Relaxed point defects in Li5TaO5 (C2/m)

Each is one defect in a periodic cell, named by the atoms that it adds and removes. Nearby atoms may have rearranged, and its site needn't be the most stable one. Unless it was free, the lattice is the bulk crystal's, which may come from another functional.

B in place of one O atom (BLi40O39Ta8, charge -3), loosely relaxed in r2SCAN:
88
Lattice="9.7087 0 0.0067 1.8552 7.9853 -5.4888 -1.8552 7.9853 5.4888" pbc="T T T"
Li 11.523 7.983 -5.452
Li 4.324 7.978 -4.652
O 9.676 7.804 -4.525
O 7.517 5.922 -3.694
O 2.7 7.808 -3.733
O 7.498 9.985 -3.713
Li 3.052 5.94 -3.528
Li 7.971 7.94 -3.483
Li 2.967 9.975 -3.488
Ta 0.933 8.001 -2.762
Ta 5.787 5.988 -2.744
O 5.793 7.976 -2.737
B 0.905 9.98 -2.655
Ta 5.784 9.981 -2.742
O 0.891 5.834 -2.591
Li 3.649 3.963 -1.987
Li 8.59 5.931 -1.967
Li 3.588 7.938 -1.987
Li 8.577 9.976 -1.969
Li 3.591 12.024 -1.99
O 8.866 3.921 -1.773
O 4.045 5.919 -1.808
O 8.847 7.807 -1.772
O 4.071 9.976 -1.773
O 8.847 12.162 -1.771
O 6.694 1.995 -0.984
O 1.909 3.909 -0.995
O 6.663 5.988 -0.985
O 1.924 7.815 -0.967
O 6.721 9.983 -0.996
O 1.926 12.156 -0.967
O 6.66 13.972 -0.986
Li 2.31 5.93 -0.887
Li 2.282 9.971 -0.934
Li 2.314 14.036 -0.886
Li 2.348 1.996 -0.839
Li 7.219 3.998 -0.812
Li 7.246 7.961 -0.849
Li 7.247 12 -0.846
Li 0.083 8.003 -0.098
Li 0.081 11.964 -0.096
Li 4.878 1.996 0.002
Li 9.665 3.992 0.041
Li 4.836 5.985 -0.005
Li 4.833 9.981 -0.005
Li 4.836 13.978 -0.006
Li 2.47 3.999 0.838
Li 7.342 6.033 0.844
Li 2.498 7.963 0.8
Li 7.355 9.982 0.835
Li 2.499 11.999 0.799
Li 7.338 13.925 0.839
O 2.995 1.993 1.004
Li 7.439 1.997 0.967
O 7.821 4.164 0.962
O 3.034 5.973 0.984
O 7.818 8.018 1.001
O 3.001 9.981 0.988
O 7.822 11.946 1.004
O 3.036 13.992 0.985
O 0.847 4.165 1.755
O 5.66 6.05 1.794
O 0.823 8.023 1.766
O 5.663 9.982 1.783
O 0.824 11.941 1.767
Li 1.203 9.982 1.935
Li 6.122 4.035 2.005
Li 1.19 6.036 1.961
Li 6.051 8.012 1.998
Li 6.054 11.952 1.999
Ta -0.92 3.974 2.732
Ta 3.929 5.989 2.743
O 3.934 7.998 2.734
Ta 8.781 8.002 2.746
Ta 3.929 9.981 2.743
Ta -0.926 11.964 2.743
O 3.93 11.964 2.737
O 3.922 4 2.752
O 8.753 9.982 2.777
O -0.966 6.146 2.877
Li 6.732 6.048 3.518
Li 1.791 8.015 3.501
Li 6.681 9.982 3.541
O 2.188 6.065 3.679
O 7.01 8.057 3.714
O 2.19 9.98 3.692
O 0.048 8.067 4.493
Li 5.363 7.978 4.677

B in place of one O atom (BLi40O39Ta8, charge -1), loosely relaxed in r2SCAN:
88
Lattice="9.7087 0 0.0067 1.8552 7.9853 -5.4888 -1.8552 7.9853 5.4888" pbc="T T T"
Li 4.284 7.964 -4.693
O 9.544 7.962 -4.601
O 2.581 7.857 -3.812
O 7.486 5.921 -3.702
O 7.521 9.982 -3.692
Li 3.027 5.987 -3.477
Li 7.767 7.953 -3.484
Li 3.013 9.987 -3.446
Ta 10.471 7.859 -2.954
Ta 0.966 3.974 -2.677
Ta 5.772 5.997 -2.714
Ta 5.801 9.994 -2.733
O 5.889 7.984 -2.629
Ta 0.972 11.712 -2.581
O 1.098 5.947 -2.385
Li 3.71 3.933 -1.987
Li 3.522 8.046 -2.007
B 1.11 9.703 -1.969
Li 3.685 12.074 -2.033
Li 8.485 5.893 -1.906
O 8.79 7.757 -1.875
Li 8.506 10.001 -1.911
O 4.026 6.058 -1.778
O 8.869 12.094 -1.755
O 8.92 3.966 -1.727
O 4.119 9.979 -1.736
O 1.701 8.522 -1.173
O 6.711 2.02 -1.002
O 1.965 3.848 -0.962
O 6.699 5.882 -0.962
O 6.75 10.077 -0.984
O 6.648 13.947 -1.045
Li 2.364 5.765 -0.862
Li 7.177 7.923 -0.883
O 1.972 12.207 -0.94
Li 2.366 14.047 -0.875
Li 2.378 1.934 -0.849
Li 7.27 12.019 -0.809
Li 7.257 3.94 -0.749
Li 2.573 10.32 -0.719
Li 9.651 8.176 -0.14
Li 4.837 1.955 0.004
Li 4.878 5.997 -0.016
Li 4.976 10.008 0.007
Li 0.022 11.989 0.013
Li 4.798 13.986 -0.029
Li 9.653 3.909 0.14
Li 2.428 8.081 0.725
Li 7.211 13.932 0.735
Li 7.285 1.986 0.811
Li 2.496 3.897 0.893
Li 7.428 5.911 0.912
O 2.972 6.092 0.929
O 7.797 8.031 0.937
Li 7.409 10.019 0.878
Li 2.518 12.104 0.907
O 3.007 1.871 1.02
O 3.027 9.994 1.011
O 3.013 14.059 1.016
O 7.898 3.801 1.087
O 7.879 12.109 1.067
O 0.795 8.04 1.683
O 0.852 3.954 1.811
O 5.669 5.969 1.758
O 5.693 10.052 1.801
O 0.837 11.996 1.815
Li 1.096 5.948 1.933
Li 6.04 7.998 1.948
Li 1.172 9.998 1.932
Li 6.143 3.987 2.003
Li 6.1 11.99 2.004
O 3.836 4.004 2.623
O 8.795 6.018 2.62
Ta 8.775 7.908 2.649
Ta 3.914 6.005 2.674
O 4.036 8.002 2.726
Ta 3.942 9.995 2.743
O 8.757 9.997 2.685
O 3.81 11.986 2.735
Li 1.774 7.997 3.437
Li 6.703 5.974 3.468
Li 6.715 9.976 3.498
O 2.184 6.069 3.636
O 7.036 7.984 3.65
O 2.202 9.919 3.686
O -0.004 7.997 4.42
Li 5.313 7.979 4.517
Li -1.771 7.977 5.349

B in place of one O atom (BLi40O39Ta8, charge +1), loosely relaxed in r2SCAN:
88
Lattice="9.7087 0 0.0067 1.8552 7.9853 -5.4888 -1.8552 7.9853 5.4888" pbc="T T T"
Li 11.489 8.12 -5.368
Li 4.334 8.061 -4.593
O 9.712 8.185 -4.378
O 7.496 5.999 -3.735
O 7.499 9.943 -3.688
O 2.609 8.182 -3.622
Li 2.961 6.032 -3.541
Li 7.911 7.959 -3.538
Li 3.118 10.05 -3.528
O 10.643 6.031 -2.851
O 5.675 7.972 -2.864
Ta 5.733 5.971 -2.808
Ta 5.771 9.949 -2.741
Ta 0.891 8.186 -2.598
O 5.91 11.953 -2.603
Li 3.649 3.989 -2.035
Li 8.483 5.98 -2.014
Li 3.668 7.958 -2.002
O 8.896 4.013 -1.852
Li 8.335 9.759 -1.879
O 9.104 11.504 -1.857
Li 3.677 11.926 -1.946
O 4.014 5.968 -1.844
O 8.848 7.866 -1.765
O 4.052 9.991 -1.779
B 0.681 10.536 -1.842
O 1.684 11.494 -1.156
O 1.853 4.02 -1.056
O 6.697 2.035 -0.989
Li 7.161 4.017 -0.97
O 6.635 6.005 -1.039
O 1.917 7.882 -0.961
O 6.686 9.848 -0.967
O 6.809 14.002 -0.956
Li 2.375 2.052 -0.857
Li 2.383 5.98 -0.862
Li 7.186 11.9 -0.86
Li 2.325 14.162 -0.853
Li 7.194 7.904 -0.782
Li 2.483 9.792 -0.732
Li 0.109 4.004 -0.19
Li 4.83 2.025 -0.002
Li 4.832 5.965 -0.018
Li 4.914 9.923 0.012
Li 9.671 11.836 0
Li 4.841 13.957 0.003
Li 9.679 7.956 0.075
Li 7.229 6.038 0.742
Li 7.274 2.035 0.813
Li 2.56 4.027 0.753
Li 2.462 11.912 0.803
O 7.817 4.079 0.862
Li 2.534 7.933 0.899
Li 7.385 9.94 0.884
O 7.856 11.949 0.928
O 2.925 13.922 0.941
Li 7.399 14.007 0.897
O 2.993 2.112 1.009
O 3.094 5.945 1.023
O 3.007 9.921 1.017
O 7.872 7.86 1.079
O 0.868 4.088 1.683
O 0.812 11.961 1.729
O 0.811 7.884 1.849
O 5.678 9.956 1.802
O 5.728 5.949 1.866
Li 1.391 6.041 1.95
Li 6.04 11.968 1.925
Li 6.007 3.906 2.041
Li 6.067 7.996 2.027
Li 1.174 9.964 1.961
Ta 8.842 4.259 2.423
O 8.796 9.994 2.691
O 3.942 11.967 2.695
Ta 8.786 12.079 2.67
Ta 3.999 5.965 2.807
O 3.929 7.961 2.802
Ta -0.919 8.061 2.833
Ta 3.933 9.969 2.751
O -1.035 6.007 3.257
Li 1.846 8.008 3.537
Li 6.666 10.03 3.511
Li 6.711 6.172 3.613
O 2.209 5.912 3.714
O 2.189 10.001 3.687
O 7.04 8.097 3.768
O 0.065 8.105 4.538
Li 5.36 8.061 4.708

B in place of one O atom (BLi40O39Ta8, charge +3), loosely relaxed in r2SCAN:
88
Lattice="9.7087 0 0.0067 1.8552 7.9853 -5.4888 -1.8552 7.9853 5.4888" pbc="T T T"
Li 4.34 7.983 -4.683
O 9.7 7.983 -4.528
O 7.495 5.966 -3.719
O 7.523 9.969 -3.719
O 2.636 7.992 -3.62
Li 2.998 6.027 -3.467
Li 7.788 7.958 -3.506
Li 3.062 9.975 -3.495
Ta 10.521 8.025 -2.853
Ta 5.764 5.942 -2.786
Ta 5.809 9.957 -2.758
Ta 10.62 4.05 -2.725
O 5.825 7.955 -2.689
O 0.971 9.959 -2.662
O 5.756 11.95 -2.723
O 1.004 6.059 -2.548
Li 3.862 7.977 -2.091
Li 3.659 4 -1.993
Li 8.475 5.953 -1.978
Li 8.541 10.003 -1.951
Li 3.693 11.99 -1.988
O 8.881 3.975 -1.807
O 4.041 6.005 -1.784
O 8.847 7.952 -1.84
O 4.078 9.935 -1.757
O 8.935 12.011 -1.796
O 6.712 2.025 -1.035
O 1.863 3.927 -1.002
O 6.695 5.854 -1.036
O 6.765 9.999 -1.013
Li 2.334 10.118 -0.994
O 1.907 12.018 -1.002
O 6.727 13.974 -1.002
Li 7.09 7.961 -0.911
Li 2.36 14.009 -0.903
Li 2.342 1.992 -0.826
Li 7.29 4.006 -0.791
Li 2.366 5.85 -0.83
Li 7.258 11.972 -0.839
Li 9.348 7.922 -0.058
Li 5.061 10.073 -0.116
Li 4.754 1.99 0.038
Li 0.032 3.941 0.002
Li 4.938 5.779 -0.039
Li 0.014 11.977 0
Li 4.798 14 -0.012
B 1.622 8.618 0.522
Li 7.319 2.047 0.83
Li 2.513 3.941 0.846
Li 7.344 5.96 0.833
Li 7.378 9.992 0.84
Li 2.446 12.153 0.842
Li 7.281 13.927 0.796
Li 3.551 7.748 0.859
O 2.632 9.505 0.904
O 2.998 1.948 1.005
O 7.882 3.948 1.013
O 3.06 5.951 0.972
O 7.779 7.964 0.989
O 7.849 12.046 1.013
O 2.957 14.056 0.979
O 0.845 8.105 1.574
O 5.555 9.985 1.707
O 0.844 3.966 1.793
O 5.675 5.964 1.784
O 0.799 12.018 1.801
Li 1.245 5.953 1.895
Li 6.017 7.956 1.946
Li 6.04 11.982 1.917
Li 6.091 3.974 1.977
Li 1.028 10.126 2.125
O 3.753 11.905 2.506
Ta -0.882 4.022 2.735
O -0.839 6.031 2.668
O 4 7.977 2.707
O 8.763 9.995 2.665
Ta 3.948 5.908 2.772
Ta 8.679 8.016 2.753
Ta 3.93 9.96 2.828
Li 6.646 5.949 3.511
Li 1.831 7.98 3.476
Li 6.691 10.031 3.453
O 2.195 6.037 3.649
O 7.029 8 3.682
O 2.18 9.954 3.688
O -0.006 8.009 4.417
Li 5.323 7.939 4.585
Li -1.787 7.987 5.472

B in place of one O atom (BLi40O39Ta8, charge -2, atomic moments summing to 0.6 μB), loosely relaxed in r2SCAN:
88
Lattice="9.7087 0 0.0067 1.8552 7.9853 -5.4888 -1.8552 7.9853 5.4888" pbc="T T T"
Li 1.859 7.992 -5.481
Li 4.332 7.966 -4.653
O 9.674 7.882 -4.504
O 7.517 5.941 -3.698
O 2.689 7.793 -3.742
O 7.51 9.989 -3.703
Li 3.058 5.929 -3.532
Li 7.928 7.947 -3.468
Li 3.004 9.962 -3.508
Ta 10.629 7.955 -2.764
Ta 5.783 5.986 -2.749
O 5.796 7.978 -2.746
B 0.931 9.989 -2.663
Ta 5.786 9.984 -2.74
O 0.942 5.852 -2.563
Li 3.648 3.967 -1.983
Li 8.562 5.925 -1.962
Li 3.6 7.943 -2.002
Li 8.555 9.993 -1.963
Li 3.604 12.022 -2.01
O 8.876 3.932 -1.779
O 4.042 5.938 -1.81
O 8.852 7.8 -1.776
O 4.065 9.977 -1.784
O 8.852 12.164 -1.781
O 6.698 2.002 -0.98
O 1.899 3.903 -0.994
O 6.668 5.973 -0.989
O 1.902 7.9 -0.99
O 6.726 9.983 -0.993
O 1.908 12.063 -0.998
O 6.671 13.997 -0.987
Li 2.308 5.95 -0.895
Li 2.343 9.979 -0.886
Li 2.308 14.018 -0.894
Li 2.365 2.001 -0.831
Li 7.211 3.992 -0.834
Li 7.24 7.955 -0.848
Li 7.242 12.013 -0.848
Li 0.052 7.985 -0.077
Li 0.059 11.978 -0.087
Li 4.869 2.001 0.002
Li 0.007 3.997 0.001
Li 4.828 5.99 -0.008
Li 4.852 9.983 -0.004
Li 4.829 13.979 -0.008
Li 2.474 4.017 0.835
Li 7.315 6.028 0.821
Li 2.498 7.981 0.804
Li 7.361 9.982 0.843
Li 2.497 11.984 0.8
Li 7.318 13.943 0.824
Li 7.382 1.999 0.908
O 2.994 2.001 1.013
O 7.824 4.108 0.98
O 3.029 6 0.98
O 7.83 7.983 1.007
O 3.008 9.981 0.988
O 7.828 11.979 1.004
O 3.025 13.968 0.98
O 0.832 4.207 1.74
O 5.663 6.038 1.793
O 0.818 8.017 1.768
O 5.671 9.985 1.785
O 0.82 11.943 1.763
Li 1.198 9.982 1.945
Li 6.079 4.036 2.017
Li 1.217 6.06 1.954
Li 6.051 8.009 1.994
Li 6.053 11.96 1.99
Ta 8.78 4.036 2.715
Ta 3.929 5.998 2.742
Ta -0.926 8.007 2.746
O 3.941 8.001 2.74
Ta 3.933 9.984 2.742
O 8.764 9.984 2.747
Ta -0.924 11.962 2.739
O 3.937 11.968 2.737
O 3.928 4.005 2.754
O -0.931 6.131 2.954
Li 6.71 6.056 3.531
Li 1.791 8.018 3.51
Li 6.676 9.987 3.532
O 2.187 6.053 3.68
O 7.017 8.061 3.714
O 2.195 9.985 3.691
O 0.044 8.087 4.498
Li 5.356 7.995 4.659

B in place of one O atom (BLi40O39Ta8, atomic moments summing to 0.6 μB), loosely relaxed in r2SCAN:
88
Lattice="9.7087 0 0.0067 1.8552 7.9853 -5.4888 -1.8552 7.9853 5.4888" pbc="T T T"
Li 11.52 8.072 -5.365
Li 4.361 8.075 -4.583
O 9.754 8.166 -4.392
O 7.523 6.02 -3.72
O 2.686 8.047 -3.653
O 7.515 9.982 -3.686
Li 2.973 6.009 -3.545
Li 7.979 7.998 -3.497
Li 3.071 9.993 -3.489
O 5.683 7.979 -2.868
Ta 5.766 5.977 -2.804
O 10.649 5.98 -2.837
Ta 5.792 9.969 -2.725
Ta 0.972 8.179 -2.594
O 5.875 11.973 -2.622
Li 3.636 3.986 -2.027
Li 8.535 6.008 -2.008
Li 3.703 7.899 -2.011
B 1.117 10.281 -2.002
Li 3.556 11.915 -1.985
Li 8.472 9.993 -1.935
O 8.807 12.107 -1.882
O 8.89 4.002 -1.837
O 4.04 5.923 -1.836
O 8.899 7.919 -1.749
O 4.094 9.975 -1.739
O 1.662 11.366 -1.182
O 1.844 3.988 -1.052
O 6.714 1.986 -0.992
Li 7.159 4.012 -0.98
O 6.664 6.039 -1.047
O 6.746 9.891 -0.978
O 6.717 14.058 -0.956
Li 2.375 5.919 -0.851
O 1.956 7.764 -0.92
Li 7.16 12.017 -0.875
Li 2.383 2.065 -0.835
Li 7.27 7.96 -0.798
Li 2.371 14.219 -0.841
Li 2.562 9.632 -0.695
Li 0.079 4.002 -0.142
Li 9.617 11.847 -0.086
Li 4.837 2.039 0.01
Li 4.795 5.983 -0.016
Li 4.962 9.948 0.019
Li 4.873 13.962 -0.002
Li 0.02 7.924 0.051
Li 7.192 6.053 0.727
Li 7.282 2.012 0.813
Li 2.442 4.015 0.805
Li 2.456 11.885 0.786
O 7.692 4.069 0.871
Li 2.521 7.864 0.936
Li 7.401 9.951 0.889
O 7.815 11.948 0.944
O 2.956 13.881 0.943
Li 7.409 14.032 0.905
O 2.99 2.121 1.032
O 3.003 5.902 1.037
O 3.02 9.956 1.024
O 7.889 7.849 1.076
O 0.706 4.078 1.706
O 0.797 11.939 1.699
O 5.636 6.041 1.803
O 0.832 7.951 1.841
O 5.69 9.917 1.809
Li 6.038 11.969 1.948
Li 5.891 4.019 1.992
Li 1.207 5.996 2.027
Li 6.095 7.973 2.017
Li 1.178 9.969 1.956
Ta 8.603 4.192 2.51
O 8.762 9.979 2.693
O 4.025 11.967 2.726
Ta 8.774 12.056 2.67
Ta 3.921 5.981 2.791
Ta -0.895 8.027 2.83
O 3.82 7.974 2.764
Ta 3.943 9.969 2.755
O -0.779 6.031 3.174
Li 1.855 8.05 3.526
Li 6.694 9.994 3.512
Li 6.639 6.069 3.598
O 2.171 5.911 3.73
O 2.202 10.046 3.699
O 7.062 8.019 3.766
O 0.094 8.145 4.548
Li 5.392 8.034 4.733

B in place of one O atom (BLi40O39Ta8, charge +2, atomic moments summing to 0.4 μB), loosely relaxed in r2SCAN:
88
Lattice="9.7087 0 0.0067 1.8552 7.9853 -5.4888 -1.8552 7.9853 5.4888" pbc="T T T"
Li 4.34 7.976 -4.681
O 9.727 7.974 -4.511
O 7.503 5.965 -3.718
O 7.532 9.964 -3.718
O 2.654 7.984 -3.644
Li 2.997 6.021 -3.478
Li 7.818 7.957 -3.514
Li 3.062 9.97 -3.498
Ta 5.764 5.945 -2.782
Ta 10.558 8.032 -2.812
Ta 10.613 4.052 -2.738
O 5.818 7.952 -2.693
Ta 5.813 9.95 -2.749
O 0.997 9.974 -2.702
O 5.782 11.938 -2.698
O 0.969 6.04 -2.602
Li 3.822 7.972 -2.064
Li 3.654 4.002 -1.984
Li 8.492 5.96 -1.973
Li 3.7 11.988 -1.993
O 8.858 7.953 -1.852
Li 8.561 9.996 -1.928
O 8.875 3.971 -1.809
O 4.045 5.987 -1.788
O 4.069 9.946 -1.761
O 8.945 11.99 -1.802
O 6.687 1.999 -1.054
O 1.85 3.935 -1
O 6.696 5.87 -1.03
O 6.762 9.977 -1.008
Li 2.291 10.122 -0.993
O 1.919 12.028 -1.02
O 6.745 13.971 -0.996
Li 7.107 7.952 -0.911
Li 2.368 14 -0.899
Li 2.34 1.992 -0.825
Li 7.272 3.994 -0.808
Li 2.361 5.868 -0.837
Li 7.264 11.964 -0.841
Li 9.362 8.079 -0.07
Li 5.04 10.021 -0.109
Li 4.786 1.985 0.018
Li 0.027 3.95 -0.009
Li 4.922 5.827 -0.023
Li 0.048 11.815 -0.003
Li 4.817 13.994 -0.012
B 1.487 8.849 0.522
Li 7.327 2.026 0.814
Li 2.508 3.943 0.835
Li 7.364 5.964 0.83
Li 7.395 9.99 0.839
Li 2.443 12.125 0.841
Li 7.312 13.929 0.81
Li 3.271 7.746 0.901
O 3.006 1.956 1.005
O 7.884 3.944 0.999
O 3.07 5.902 0.981
O 7.79 7.966 0.985
O 2.659 9.595 0.976
O 7.838 12.017 1.01
O 2.974 14.042 0.973
O 0.87 8.105 1.629
O 5.568 9.986 1.708
O 0.846 3.967 1.784
O 5.697 5.945 1.794
O 0.799 12.039 1.815
Li 1.251 5.97 1.885
Li 6.018 7.951 1.94
Li 6.035 11.972 1.92
Li 6.103 3.965 1.976
Li 1.001 10.151 2.13
O 3.775 11.915 2.524
Ta -0.886 4.03 2.73
O -0.849 6.023 2.658
O 3.996 7.953 2.69
Ta 8.717 8.005 2.733
O 8.765 9.989 2.688
Ta 3.97 5.907 2.77
Ta 3.903 9.953 2.775
Li 6.68 5.949 3.517
Li 1.824 7.978 3.475
Li 6.669 10.012 3.451
O 2.207 6.024 3.654
O 7.045 8.001 3.672
O 2.169 9.96 3.699
O 0.003 7.996 4.424
Li 5.344 7.951 4.588
Li -1.804 7.973 5.471
